Relaxed surfaces of Nb2BC (Cmcm)

Miller indices refer to the conventional cell with roughly a = 3.2 Å, b = 17.7 Å, c = 3.2 Å. A slab's termination, or an adsorbate's site, needn't be the most stable one. Unless it was free, the lattice is the bulk crystal's, which may come from another functional.

A (010) slab (2 B, 2 C and 4 Nb atoms), relaxed in RPBE with the first 4 atoms held:
8
Lattice="3.1575 0 0 0 3.2386 0 0 0 21.7935" pbc="T T F"
Nb 0.789 0 6.208
B 2.368 1.619 7.018
B 0.789 1.619 7.919
Nb 2.368 0 8.776
Nb 0.789 1.619 10.915
C 2.368 0 10.957
Nb 2.368 0 13.021
C 0.789 1.619 13.155

A (010) slab (2 B, 2 C and 4 Nb atoms), relaxed in RPBE with the first 4 atoms held:
8
Lattice="3.1575 0 0 0 3.2386 0 0 0 21.7935" pbc="T T F"
C 0.789 1.619 6.093
Nb 2.368 0 6.25
Nb 0.789 1.619 8.305
C 2.368 0 8.365
Nb 2.368 0 10.513
B 0.789 1.619 11.381
B 2.368 1.619 12.276
Nb 0.789 0 13.084

A (010) slab with CO added as an adsorbate (8 B, 9 C, 16 Nb and 1 O atoms), relaxed in RPBE with the first 16 atoms held:
34
Lattice="0 6.4772 0 -6.315 -3.2386 0 0 0 21.7935" pbc="T T F"
C -5.526 -1.619 6.093
C -5.526 1.619 6.093
C -2.368 1.619 6.093
C -2.368 4.858 6.093
Nb -3.947 0 6.25
Nb -0.789 0 6.25
Nb -3.947 3.239 6.25
Nb -0.789 3.239 6.25
Nb -5.526 -1.619 8.305
Nb -5.526 1.619 8.305
Nb -2.368 1.619 8.305
Nb -2.368 4.858 8.305
C -3.947 0 8.365
C -0.789 0 8.365
C -3.947 3.239 8.365
C -0.789 3.239 8.365
Nb -3.939 0.03 10.5
Nb -0.796 0.006 10.514
Nb -3.939 3.209 10.5
Nb -0.796 3.232 10.514
B -5.547 -1.619 11.287
B -2.367 1.619 11.345
B -2.355 4.858 11.31
B -5.53 1.619 11.363
B -3.962 -1.619 12.164
B -3.948 1.619 12.296
B -0.827 1.619 12.29
B -0.8 4.858 12.27
Nb -5.512 -0.066 13.058
Nb -2.433 -0.065 13.106
Nb -5.512 3.305 13.058
Nb -2.433 3.304 13.106
C -4.091 -1.619 13.89
O -2.89 4.858 14.624
